Relaxed structures from a DFT study of F in place of O at the 180° domain wall on (010) in polar orthorhombic (Pca21) HfO2

They can include metastable forms and reference structures, such as a clean host or a free molecule. Learned potentials proposed many of the starting structures, and made any amorphous part.

The defect with the wall at one place (FHf56O111, charge +1), relaxed in r2SCAN+rVV10:
168
Lattice="5.0433 5.2312 0 -5.0433 5.2312 0 0.0001 0.0002 35.0619" pbc="T T T"
O -1.264 1.369 0.232
O -3.785 6.482 0.231
O 1.258 6.482 0.231
O -1.264 6.6 0.232
Hf 0.035 2.798 1.158
Hf -2.487 5.051 1.157
Hf 2.556 5.051 1.157
Hf 0.035 8.029 1.158
O -3.133 3.28 2.11
O 1.911 3.28 2.11
O -0.612 4.567 2.11
O -0.612 9.799 2.11
O -0.602 1.949 2.889
O -3.124 5.896 2.889
O 1.919 5.897 2.889
O -0.602 7.18 2.889
Hf 0.054 0.175 3.84
Hf 0.054 5.406 3.839
Hf -2.468 7.668 3.839
Hf 2.575 7.668 3.839
O -1.212 3.855 4.789
O -3.734 3.987 4.789
O 1.31 3.987 4.789
O -1.212 9.086 4.789
O 1.314 1.372 5.221
O -1.208 6.469 5.221
O 3.836 6.47 5.221
O 1.314 6.603 5.221
Hf 0.054 2.788 6.155
Hf -2.467 5.051 6.154
Hf 2.576 5.052 6.154
Hf 0.054 8.019 6.155
O -3.123 3.28 7.121
O 1.921 3.28 7.121
O -0.602 4.558 7.121
O -0.602 9.79 7.121
O -0.601 1.948 7.9
O -3.123 5.888 7.9
O 1.92 5.888 7.9
O -0.601 7.18 7.9
Hf 0.045 0.175 8.836
Hf 0.045 5.407 8.837
Hf -2.476 7.66 8.836
Hf 2.566 7.659 8.836
O 1.271 3.86 9.779
O -1.25 3.973 9.78
O 3.793 3.974 9.779
O 1.271 9.091 9.779
O 1.3 1.363 10.235
O -1.222 6.469 10.236
O 3.821 6.47 10.235
O 1.3 6.594 10.236
Hf -0.001 2.787 11.135
Hf -2.526 5.045 11.134
Hf 2.521 5.043 11.136
Hf -0.003 8.019 11.138
O -1.867 3.281 12.12
O 0.653 4.549 12.121
O -1.876 8.505 12.116
O 0.648 9.784 12.118
O 0.623 1.942 12.893
O -1.901 5.884 12.894
O 3.149 5.885 12.891
O 0.625 7.171 12.889
Hf -0.032 0.168 13.822
Hf -0.044 5.393 13.812
Hf -2.563 7.663 13.819
Hf 2.492 7.662 13.812
O 1.231 3.836 14.819
O -1.278 3.982 14.818
O 3.757 3.984 14.794
O 1.245 9.071 14.791
O -1.304 1.378 15.224
O 1.215 6.445 15.211
O -3.826 6.455 15.233
O -1.305 6.61 15.219
Hf -2.549 5.053 16.145
Hf 2.481 5.058 16.119
Hf -0.016 7.995 16.125
Hf -0.037 2.773 16.173
O 0.644 9.761 17.123
O -1.864 3.305 17.179
O 0.677 4.508 17.192
O -1.828 8.558 17.155
O 0.646 1.896 17.928
O -1.892 5.924 17.874
O 3.136 5.91 17.863
O 0.624 7.158 17.875
Hf 4.909 5.345 18.759
Hf -0.074 5.397 18.846
Hf -2.552 7.721 18.783
Hf 2.451 7.686 18.862
O -1.336 4.027 19.848
O 3.699 4.016 19.819
O 1.188 9.094 19.817
O 1.191 3.766 19.869
O -1.288 1.403 20.214
O 1.184 6.441 20.219
O -1.395 6.643 20.228
F -3.872 6.419 20.256
Hf 2.454 5.066 21.211
Hf -0.082 8.015 21.203
Hf -0.113 2.838 21.254
Hf -2.557 5.016 21.265
O -1.893 3.326 22.203
O 3.164 3.329 22.19
O 0.612 4.569 22.186
O 0.639 9.787 22.159
O 0.674 1.913 22.85
O -1.869 5.938 22.902
O 3.168 5.952 22.883
O 0.642 7.17 22.892
Hf -0.055 0.174 23.894
Hf -0.05 5.42 23.92
Hf -2.568 7.693 23.905
Hf 2.455 7.674 23.936
O 1.197 3.848 24.836
O -1.327 4.016 24.839
O 3.719 4.021 24.844
O 1.192 9.083 24.84
O -1.305 1.393 25.248
O -3.833 6.469 25.232
O 1.218 6.473 25.257
O -1.307 6.633 25.254
Hf -0.054 2.797 26.237
Hf -2.579 5.072 26.236
Hf 2.47 5.064 26.244
Hf -0.058 8.034 26.245
O -1.895 3.305 27.183
O 3.15 3.306 27.191
O 0.629 4.559 27.185
O 0.629 9.794 27.188
O 0.649 1.934 27.916
O -1.875 5.928 27.919
O 3.169 5.93 27.92
O 0.645 7.167 27.922
Hf -0.038 0.181 28.922
Hf -0.038 5.41 28.919
Hf -2.56 7.681 28.922
Hf 2.484 7.684 28.918
O 1.217 3.855 29.849
O -1.304 4.005 29.849
O 3.739 4.005 29.85
O 1.217 9.087 29.85
O -1.294 1.386 30.271
O -3.816 6.475 30.272
O 1.228 6.475 30.271
O -1.294 6.615 30.273
Hf -0.041 2.798 31.241
Hf -2.563 5.06 31.24
Hf 2.48 5.061 31.239
Hf -0.041 8.028 31.24
O -1.904 3.286 32.18
O 3.139 3.286 32.18
O 0.619 4.571 32.18
O 0.619 9.802 32.18
O 0.635 1.952 32.955
O -1.886 5.902 32.955
O 3.157 5.903 32.955
O 0.635 7.184 32.955
Hf -0.014 0.184 33.922
Hf -0.014 5.415 33.922
Hf -2.536 7.669 33.92
Hf 2.508 7.669 33.921
O -1.236 3.865 34.836
O -3.758 3.986 34.837
O 1.286 3.986 34.837
O -1.236 9.097 34.836

The defect with the wall at one place (FHf56O111, charge +1), relaxed in r2SCAN+rVV10:
168
Lattice="5.0433 5.2312 0 -5.0433 5.2312 0 0.0001 0.0002 35.0619" pbc="T T T"
O -1.239 1.379 0.227
O -3.761 6.484 0.226
O 1.282 6.485 0.228
O -1.239 6.608 0.227
Hf 0.065 2.803 1.125
Hf -2.461 5.061 1.126
Hf 2.585 5.06 1.13
Hf 0.061 8.035 1.128
O -3.114 3.298 2.112
O 1.935 3.294 2.109
O -0.594 4.566 2.112
O -0.585 9.805 2.107
O -0.56 1.964 2.885
O -3.084 5.905 2.884
O 1.957 5.908 2.881
O -0.567 7.194 2.883
Hf 0.102 0.184 3.81
Hf 0.09 5.417 3.804
Hf -2.429 7.68 3.813
Hf 2.626 7.686 3.804
O -1.183 3.865 4.809
O -3.692 4.012 4.81
O 1.337 4.007 4.783
O -1.175 9.095 4.785
O -1.156 1.238 5.21
O -1.157 6.469 5.216
O -3.678 6.624 5.224
O 1.367 6.634 5.203
Hf 0.087 2.794 6.137
Hf 2.598 5.083 6.116
Hf 0.101 8.021 6.11
Hf -2.424 5.074 6.165
O 1.937 3.317 7.114
O -0.634 9.752 7.146
O -3.138 3.34 7.183
O -0.597 4.542 7.17
O -0.57 1.923 7.865
O 1.959 5.92 7.867
O -3.107 5.952 7.919
O -0.554 7.168 7.854
Hf -2.326 7.733 8.75
Hf 0.09 0.126 8.775
Hf 2.656 7.682 8.838
Hf 0.132 5.392 8.853
O -1.125 3.82 9.84
O 1.395 3.984 9.809
O -1.116 9.063 9.81
O -3.652 4.081 9.86
O -1.067 1.205 10.219
O -1.173 6.444 10.205
O 1.398 6.637 10.21
F -3.633 6.659 10.247
Hf -2.348 5.009 11.245
Hf 2.664 5.064 11.194
Hf 0.128 8.013 11.202
Hf 0.096 2.831 11.256
O -3.073 3.278 12.178
O 1.943 3.291 12.15
O -0.567 4.522 12.194
O -0.582 9.75 12.182
O -3.135 5.934 12.842
O -0.591 1.91 12.894
O 1.94 5.908 12.884
O -0.585 7.127 12.875
Hf 0.107 0.154 13.896
Hf 0.127 5.405 13.928
Hf -2.406 7.673 13.885
Hf 2.633 7.659 13.911
O -1.134 3.832 14.831
O -3.657 3.999 14.828
O 1.39 3.996 14.832
O -1.137 9.057 14.835
O -1.154 1.215 15.245
O -1.156 6.455 15.239
O -3.671 6.61 15.224
O 1.365 6.605 15.249
Hf 0.118 2.775 16.227
Hf 2.64 5.045 16.237
Hf -2.406 5.051 16.229
Hf 0.112 8.015 16.235
O -3.09 3.288 17.176
O 1.954 3.285 17.18
O -0.565 4.543 17.174
O -0.568 9.773 17.182
O -0.585 1.92 17.91
O -3.109 5.913 17.908
O 1.938 5.911 17.913
O -0.586 7.149 17.912
Hf 0.099 0.167 18.914
Hf 0.099 5.395 18.91
Hf -2.423 7.667 18.913
Hf 2.621 7.669 18.911
O -1.156 3.843 19.841
O -3.677 3.993 19.841
O 1.366 3.992 19.842
O -1.157 9.074 19.842
O -1.167 1.233 20.264
O -1.166 6.462 20.263
O -3.688 6.603 20.264
O 1.355 6.604 20.263
Hf 0.102 2.788 21.232
Hf -2.419 5.05 21.233
Hf 2.623 5.051 21.232
Hf 0.102 8.018 21.231
O -3.079 3.277 22.172
O 1.964 3.277 22.172
O -0.557 4.561 22.172
O -0.557 9.793 22.171
O -0.574 1.945 22.947
O -3.095 5.895 22.947
O 1.948 5.895 22.947
O -0.575 7.176 22.946
Hf 0.075 0.178 23.912
Hf 0.075 5.41 23.913
Hf -2.447 7.664 23.913
Hf 2.597 7.664 23.913
O 1.297 3.862 24.828
O -1.225 3.982 24.828
O 3.818 3.982 24.827
O 1.297 9.093 24.828
O -1.197 1.248 25.285
O -1.197 6.479 25.285
O -3.719 6.597 25.284
O 1.324 6.597 25.284
Hf 0.026 2.796 26.211
Hf -2.496 5.05 26.212
Hf 2.548 5.05 26.212
Hf 0.026 8.028 26.211
O -1.849 3.28 27.164
O -4.371 4.568 27.163
O 0.672 4.568 27.164
O -1.849 8.511 27.164
O 0.663 1.951 27.942
O -1.859 5.899 27.943
O 3.184 5.899 27.943
O 0.664 7.182 27.942
Hf 0.007 0.179 28.892
Hf 0.007 5.41 28.892
Hf -2.515 7.672 28.893
Hf 2.528 7.672 28.893
O 1.273 3.861 29.842
O -1.249 3.993 29.842
O 3.794 3.993 29.842
O 1.273 9.092 29.842
O -1.253 1.378 30.274
O -3.775 6.476 30.275
O 1.268 6.476 30.274
O -1.253 6.609 30.274
Hf 0.006 2.796 31.208
Hf -2.515 5.059 31.209
Hf 2.528 5.059 31.208
Hf 0.006 8.027 31.208
O -1.859 3.289 32.175
O -4.382 4.568 32.174
O 0.662 4.568 32.175
O -1.859 8.521 32.174
O 0.662 1.96 32.953
O -1.86 5.899 32.953
O 3.183 5.899 32.953
O 0.662 7.191 32.953
Hf 0.015 0.188 33.889
Hf 0.016 5.42 33.89
Hf -2.506 7.673 33.89
Hf 2.537 7.672 33.891
O -1.211 3.875 34.833
O -3.732 3.987 34.832
O 1.311 3.988 34.833
O -1.211 9.105 34.832

The defect with the wall at one place (FHf56O111, charge +1), relaxed in r2SCAN+rVV10:
168
Lattice="5.0433 5.2312 0 -5.0433 5.2312 0 0.0001 0.0002 35.0619" pbc="T T T"
O -1.27 1.366 0.231
O -3.792 6.476 0.23
O 1.252 6.476 0.23
O -1.27 6.598 0.231
Hf 0.029 2.793 1.146
Hf -2.492 5.047 1.145
Hf 2.551 5.047 1.145
Hf 0.03 8.024 1.145
O -3.14 3.278 2.111
O 1.903 3.278 2.112
O -0.619 4.561 2.111
O -0.62 9.792 2.112
O -0.603 1.947 2.889
O -3.126 5.891 2.889
O 1.918 5.891 2.889
O -0.603 7.178 2.889
Hf 0.052 0.171 3.827
Hf 0.053 5.403 3.827
Hf -2.469 7.664 3.826
Hf 2.573 7.664 3.827
O -1.218 3.852 4.789
O -3.74 3.983 4.788
O 1.304 3.982 4.791
O -1.217 9.082 4.791
O 1.316 1.369 5.222
O -1.206 6.463 5.222
O 3.837 6.464 5.221
O 1.316 6.599 5.222
Hf 0.051 2.783 6.141
Hf -2.472 5.049 6.142
Hf 2.575 5.048 6.144
Hf 0.052 8.014 6.145
O -3.123 3.276 7.118
O 1.913 3.281 7.127
O -0.612 4.548 7.125
O -0.602 9.784 7.123
O -0.596 1.945 7.899
O -3.121 5.882 7.904
O 1.922 5.881 7.902
O -0.602 7.175 7.9
Hf 0.049 0.172 8.829
Hf 0.042 5.399 8.821
Hf -2.48 7.656 8.828
Hf 2.576 7.659 8.82
O 1.266 3.856 9.794
O -1.242 3.963 9.796
O 3.791 3.968 9.773
O 1.279 9.086 9.77
O 1.302 1.366 10.248
O -1.22 6.463 10.232
O 3.825 6.468 10.237
O 1.303 6.588 10.228
Hf -2.521 5.043 11.132
Hf 2.509 5.053 11.105
Hf 0.009 8.004 11.112
Hf -0.007 2.783 11.159
O -1.873 3.284 12.144
O -1.842 8.535 12.117
O 0.634 9.783 12.087
O 0.665 4.529 12.156
O 0.634 1.912 12.934
O -1.908 5.906 12.881
O 3.122 5.893 12.871
O 0.605 7.176 12.884
Hf 4.918 5.351 13.747
Hf -0.066 5.401 13.836
Hf -2.543 7.716 13.77
Hf 2.458 7.683 13.849
O 1.202 3.776 14.846
O -1.326 4.019 14.827
O 3.71 4.008 14.796
O 1.198 9.105 14.796
O -1.279 1.397 15.204
F -3.859 6.429 15.248
O 1.195 6.448 15.21
O -1.383 6.636 15.218
Hf -0.101 2.84 16.236
Hf -2.546 5.014 16.247
Hf 2.465 5.065 16.192
Hf -0.071 8.017 16.185
O 0.647 9.788 17.139
O -1.885 3.323 17.183
O 3.171 3.328 17.17
O 0.617 4.571 17.165
O 0.677 1.915 17.836
O -1.866 5.936 17.887
O 3.171 5.949 17.868
O 0.645 7.172 17.877
Hf -0.049 0.175 18.877
Hf -0.045 5.42 18.902
Hf -2.562 7.693 18.887
Hf 2.461 7.674 18.919
O 1.202 3.849 19.817
O -1.322 4.016 19.821
O 3.725 4.021 19.825
O 1.197 9.083 19.822
O -1.3 1.393 20.23
O -3.827 6.469 20.215
O 1.223 6.474 20.24
O -1.301 6.633 20.236
Hf -0.049 2.797 21.219
Hf -2.574 5.073 21.218
Hf 2.475 5.064 21.226
Hf -0.053 8.034 21.227
O -1.89 3.306 22.166
O 3.156 3.307 22.174
O 0.635 4.559 22.168
O 0.634 9.793 22.171
O 0.652 1.933 22.897
O -1.872 5.929 22.899
O 3.172 5.931 22.9
O 0.648 7.166 22.902
Hf -0.038 0.179 23.904
Hf -0.039 5.409 23.901
Hf -2.56 7.682 23.904
Hf 2.483 7.685 23.9
O 1.215 3.85 24.837
O -1.306 4.01 24.837
O 3.737 4.01 24.838
O 1.215 9.083 24.838
O -1.294 1.392 25.25
O 1.228 6.469 25.25
O -3.815 6.469 25.251
O -1.294 6.622 25.251
Hf -0.039 2.794 26.227
Hf -2.561 5.064 26.226
Hf 2.482 5.065 26.225
Hf -0.039 8.025 26.226
O -1.88 3.302 27.185
O 3.163 3.301 27.185
O 0.642 4.555 27.185
O 0.643 9.786 27.185
O 0.651 1.934 27.92
O -1.87 5.921 27.92
O 3.173 5.921 27.919
O 0.651 7.165 27.92
Hf -0.032 0.176 28.907
Hf -0.032 5.407 28.907
Hf -2.553 7.678 28.906
Hf 2.49 7.678 28.906
O 1.227 3.852 29.849
O -1.294 4 29.849
O 3.749 4 29.849
O 1.227 9.083 29.849
O -1.292 1.381 30.271
O -3.813 6.47 30.271
O 1.23 6.471 30.271
O -1.292 6.612 30.271
Hf -0.036 2.793 31.227
Hf -2.558 5.057 31.226
Hf 2.486 5.057 31.226
Hf -0.036 8.024 31.227
O -1.899 3.284 32.179
O 3.144 3.284 32.18
O 0.623 4.564 32.18
O 0.623 9.796 32.18
O 0.631 1.95 32.955
O -1.889 5.897 32.955
O 3.154 5.897 32.955
O 0.631 7.181 32.955
Hf -0.018 0.18 33.908
Hf -0.018 5.411 33.908
Hf -2.539 7.665 33.907
Hf 2.504 7.665 33.907
O -1.242 3.864 34.836
O -3.764 3.979 34.837
O 1.279 3.979 34.837
O -1.242 9.095 34.836

The defect with the wall at one place (FHf56O111, charge +1), relaxed in r2SCAN+rVV10:
168
Lattice="5.0433 5.2312 0 -5.0433 5.2312 0 0.0001 0.0002 35.0619" pbc="T T T"
O -1.28 1.371 0.231
O -3.802 6.482 0.231
O 1.241 6.481 0.231
O -1.28 6.602 0.231
Hf 0.018 2.798 1.146
Hf -2.504 5.054 1.147
Hf 2.539 5.054 1.146
Hf 0.018 8.03 1.146
O -3.155 3.286 2.113
O 1.888 3.287 2.113
O -0.633 4.567 2.113
O -0.634 9.798 2.113
O -0.62 1.955 2.889
O -3.141 5.899 2.889
O 1.902 5.899 2.889
O -0.62 7.186 2.889
Hf 0.036 0.18 3.827
Hf 0.037 5.412 3.828
Hf -2.484 7.674 3.827
Hf 2.558 7.674 3.828
O -1.235 3.859 4.797
O -3.757 3.997 4.796
O 1.287 3.997 4.797
O -1.235 9.089 4.796
O 1.298 1.387 5.219
O -1.223 6.468 5.22
O 3.82 6.47 5.221
O 1.298 6.619 5.219
Hf 0.031 2.791 6.146
Hf -2.494 5.065 6.146
Hf 2.552 5.064 6.149
Hf 0.028 8.023 6.148
O -3.179 3.311 7.148
O 1.869 3.307 7.147
O -0.659 4.545 7.148
O -0.651 9.783 7.145
O -0.637 1.945 7.887
O -3.162 5.914 7.887
O 1.879 5.917 7.882
O -0.644 7.175 7.885
Hf 0.04 0.177 8.831
Hf 0.03 5.409 8.824
Hf -2.49 7.676 8.834
Hf 2.565 7.683 8.823
O -1.243 3.86 9.826
O -3.753 4.005 9.823
O 1.278 4.002 9.802
O -1.235 9.088 9.805
O 1.307 1.381 10.248
O -1.215 6.467 10.238
O 3.828 6.467 10.23
O 1.309 6.622 10.223
Hf 2.543 5.075 11.136
Hf 0.046 8.015 11.132
Hf 0.03 2.791 11.156
Hf -2.481 5.063 11.182
O 1.914 3.29 12.111
O -0.651 9.773 12.136
O -3.153 3.303 12.16
O -0.623 4.557 12.162
O -0.616 1.938 12.904
O 1.909 5.882 12.915
O -0.595 7.185 12.904
O -3.152 5.917 12.971
Hf 0.001 0.135 13.794
Hf -2.419 7.715 13.779
Hf 0.035 5.394 13.877
Hf 2.556 7.662 13.858
O 1.256 3.791 14.808
O -1.264 3.969 14.814
O 3.779 3.978 14.789
O 1.258 9.113 14.809
O -1.18 1.237 15.246
O -1.282 6.471 15.236
O 1.29 6.591 15.247
F 1.298 1.355 15.309
Hf -0.051 2.836 16.239
Hf -2.497 4.982 16.235
Hf 2.52 5.052 16.186
Hf -0.021 8.015 16.191
O 3.164 3.287 17.137
O -4.382 4.561 17.132
O 0.624 4.582 17.131
O -1.862 3.28 17.164
O 0.66 1.925 17.873
O -1.876 5.905 17.907
O 3.162 5.911 17.894
O 0.639 7.175 17.905
Hf -0.026 0.165 18.884
Hf -0.027 5.41 18.901
Hf -2.542 7.675 18.888
Hf 2.483 7.657 18.922
O 1.224 3.845 19.81
O -1.299 3.995 19.817
O 3.748 3.998 19.818
O 1.222 9.076 19.823
O -1.278 1.374 20.237
O -3.803 6.463 20.224
O 1.244 6.465 20.245
O -1.278 6.612 20.24
Hf -0.028 2.788 21.217
Hf -2.552 5.059 21.218
Hf 2.496 5.05 21.223
Hf -0.032 8.022 21.225
O -1.872 3.293 22.165
O 3.171 3.293 22.17
O 0.651 4.549 22.165
O 0.649 9.783 22.17
O 0.662 1.925 22.899
O -1.861 5.918 22.902
O 3.182 5.919 22.902
O 0.66 7.157 22.904
Hf -0.026 0.171 23.902
Hf -0.026 5.401 23.9
Hf -2.548 7.674 23.903
Hf 2.495 7.676 23.9
O 1.226 3.843 24.836
O -1.296 4.002 24.837
O 3.748 4.002 24.837
O 1.226 9.075 24.837
O -1.283 1.384 25.25
O -3.805 6.463 25.251
O 1.238 6.462 25.25
O -1.283 6.613 25.251
Hf -0.031 2.789 26.225
Hf -2.552 5.057 26.226
Hf 2.491 5.058 26.225
Hf -0.03 8.02 26.225
O -1.873 3.296 27.185
O 3.17 3.296 27.184
O 0.649 4.551 27.184
O 0.648 9.782 27.184
O 0.655 1.93 27.92
O -1.867 5.918 27.921
O 3.177 5.918 27.92
O 0.655 7.161 27.92
Hf -0.03 0.173 28.906
Hf -0.03 5.404 28.906
Hf -2.551 7.676 28.906
Hf 2.492 7.675 28.906
O 1.227 3.851 29.849
O -1.294 3.998 29.849
O 3.749 3.998 29.849
O 1.227 9.082 29.849
O -1.292 1.379 30.271
O -3.813 6.47 30.271
O 1.23 6.47 30.271
O -1.292 6.61 30.272
Hf -0.037 2.793 31.226
Hf -2.559 5.057 31.226
Hf 2.484 5.057 31.226
Hf -0.038 8.024 31.226
O -1.902 3.284 32.179
O 3.141 3.284 32.179
O 0.619 4.566 32.179
O 0.619 9.798 32.179
O 0.625 1.952 32.955
O -1.897 5.899 32.955
O 3.147 5.899 32.955
O 0.625 7.183 32.955
Hf -0.026 0.183 33.907
Hf -0.026 5.414 33.907
Hf -2.547 7.669 33.907
Hf 2.496 7.669 33.907
O -1.252 3.868 34.837
O -3.773 3.984 34.837
O 1.27 3.984 34.837
O -1.252 9.1 34.837

The defect with the wall at one place (FHf56O111, charge +1), relaxed in r2SCAN+rVV10:
168
Lattice="5.0433 5.2312 0 -5.0433 5.2312 0 0.0001 0.0002 35.0619" pbc="T T T"
O -1.228 1.371 0.226
O -3.75 6.481 0.227
O 1.294 6.481 0.226
O -1.227 6.602 0.226
Hf 0.071 2.799 1.14
Hf -2.451 5.054 1.141
Hf 2.592 5.055 1.141
Hf 0.071 8.03 1.14
O -3.102 3.288 2.108
O 1.941 3.288 2.108
O -0.58 4.568 2.108
O -0.58 9.799 2.108
O -0.565 1.956 2.884
O -3.086 5.901 2.883
O 1.957 5.901 2.884
O -0.565 7.187 2.883
Hf 0.092 0.182 3.821
Hf 0.093 5.414 3.821
Hf -2.429 7.676 3.821
Hf 2.614 7.676 3.822
O -1.179 3.86 4.792
O -3.701 4 4.791
O 1.343 4 4.792
O -1.179 9.091 4.791
O -1.167 1.24 5.214
O -1.167 6.47 5.214
O -3.689 6.621 5.213
O 1.354 6.622 5.213
Hf 0.088 2.794 6.14
Hf -2.438 5.068 6.14
Hf 2.608 5.067 6.144
Hf 0.084 8.026 6.142
O -3.127 3.317 7.146
O 1.923 3.313 7.143
O -0.607 4.546 7.146
O -0.597 9.785 7.141
O -0.58 1.947 7.879
O -3.104 5.919 7.878
O 1.936 5.922 7.874
O -0.587 7.177 7.877
Hf 0.102 0.179 8.824
Hf 0.091 5.413 8.817
Hf -2.429 7.682 8.826
Hf 2.627 7.688 8.816
O -1.182 3.858 9.828
O -3.69 4.017 9.829
O 1.339 4.012 9.802
O -1.173 9.088 9.805
O -1.152 1.232 10.221
O -1.153 6.464 10.227
O -3.674 6.627 10.235
O 1.371 6.637 10.213
Hf 2.6 5.084 11.133
Hf 0.103 8.019 11.128
Hf 0.089 2.792 11.153
Hf -2.422 5.074 11.181
O 1.939 3.316 12.129
O -3.136 3.337 12.198
O -0.595 4.542 12.185
O -0.631 9.753 12.161
O -0.573 1.923 12.881
O -3.11 5.95 12.937
O 1.954 5.919 12.884
O -0.559 7.168 12.871
Hf 0.084 0.127 13.791
Hf -2.334 7.731 13.767
Hf 0.124 5.393 13.87
Hf 2.649 7.679 13.856
O -1.133 3.825 14.848
O 1.386 3.977 14.818
O -1.125 9.067 14.821
O -3.66 4.073 14.869
O -1.075 1.212 15.239
O -1.18 6.451 15.226
O 1.39 6.628 15.23
F -3.641 6.646 15.271
Hf 2.659 5.059 16.207
Hf 0.122 8.015 16.214
Hf 0.091 2.836 16.268
Hf -2.354 5.003 16.258
O 1.96 3.272 17.141
O -3.052 3.259 17.167
O -0.549 4.541 17.184
O -0.562 9.767 17.172
O -0.58 1.931 17.931
O -3.123 5.911 17.881
O 1.949 5.886 17.919
O -0.576 7.148 17.911
Hf 0.076 0.162 18.912
Hf 0.095 5.415 18.944
Hf 2.602 7.648 18.925
Hf -2.439 7.662 18.9
O 1.302 3.849 19.81
O -1.222 3.982 19.81
O 3.819 3.972 19.814
O 1.299 9.081 19.809
O -1.192 1.237 20.271
O -1.194 6.48 20.265
O -3.71 6.583 20.25
O 1.328 6.583 20.274
Hf 0.034 2.784 21.215
Hf -2.49 5.042 21.218
Hf 2.558 5.034 21.226
Hf 0.031 8.024 21.223
O -1.842 3.268 22.145
O -4.364 4.563 22.147
O 0.679 4.559 22.146
O -1.838 8.501 22.155
O 0.684 1.934 22.919
O -1.84 5.896 22.922
O 3.202 5.896 22.926
O 0.681 7.167 22.924
Hf 0.019 0.168 23.903
Hf 0.02 5.398 23.9
Hf -2.502 7.664 23.905
Hf 2.541 7.667 23.901
O 1.276 3.844 24.831
O -1.246 3.99 24.831
O 3.797 3.989 24.832
O 1.276 9.077 24.831
O -1.233 1.374 25.254
O -3.756 6.462 25.254
O 1.288 6.461 25.254
O -1.234 6.604 25.254
Hf 0.019 2.785 26.222
Hf -2.502 5.051 26.223
Hf 2.541 5.053 26.222
Hf 0.019 8.016 26.221
O -1.826 3.291 27.18
O -4.348 4.548 27.18
O 0.695 4.548 27.18
O -1.826 8.521 27.18
O 0.701 1.928 27.919
O -1.822 5.912 27.92
O 3.222 5.912 27.919
O 0.701 7.159 27.919
Hf 0.02 0.17 28.902
Hf 0.019 5.401 28.902
Hf -2.502 7.671 28.903
Hf 2.541 7.671 28.903
O 1.278 3.848 29.845
O -1.245 3.995 29.845
O 3.799 3.995 29.845
O 1.277 9.079 29.845
O -1.242 1.376 30.268
O -3.764 6.467 30.268
O 1.28 6.467 30.268
O -1.242 6.607 30.268
Hf 0.013 2.791 31.221
Hf -2.509 5.054 31.222
Hf 2.535 5.054 31.222
Hf 0.013 8.022 31.221
O -1.852 3.282 32.175
O -4.374 4.564 32.175
O 0.669 4.564 32.175
O -1.852 8.513 32.175
O 0.676 1.951 32.951
O -1.846 5.897 32.951
O 3.197 5.897 32.951
O 0.676 7.182 32.951
Hf 0.026 0.182 33.902
Hf 0.026 5.413 33.902
Hf -2.496 7.668 33.903
Hf 2.548 7.668 33.903
O -1.2 3.868 34.833
O -3.721 3.984 34.832
O 1.322 3.984 34.832
O -1.2 9.099 34.833
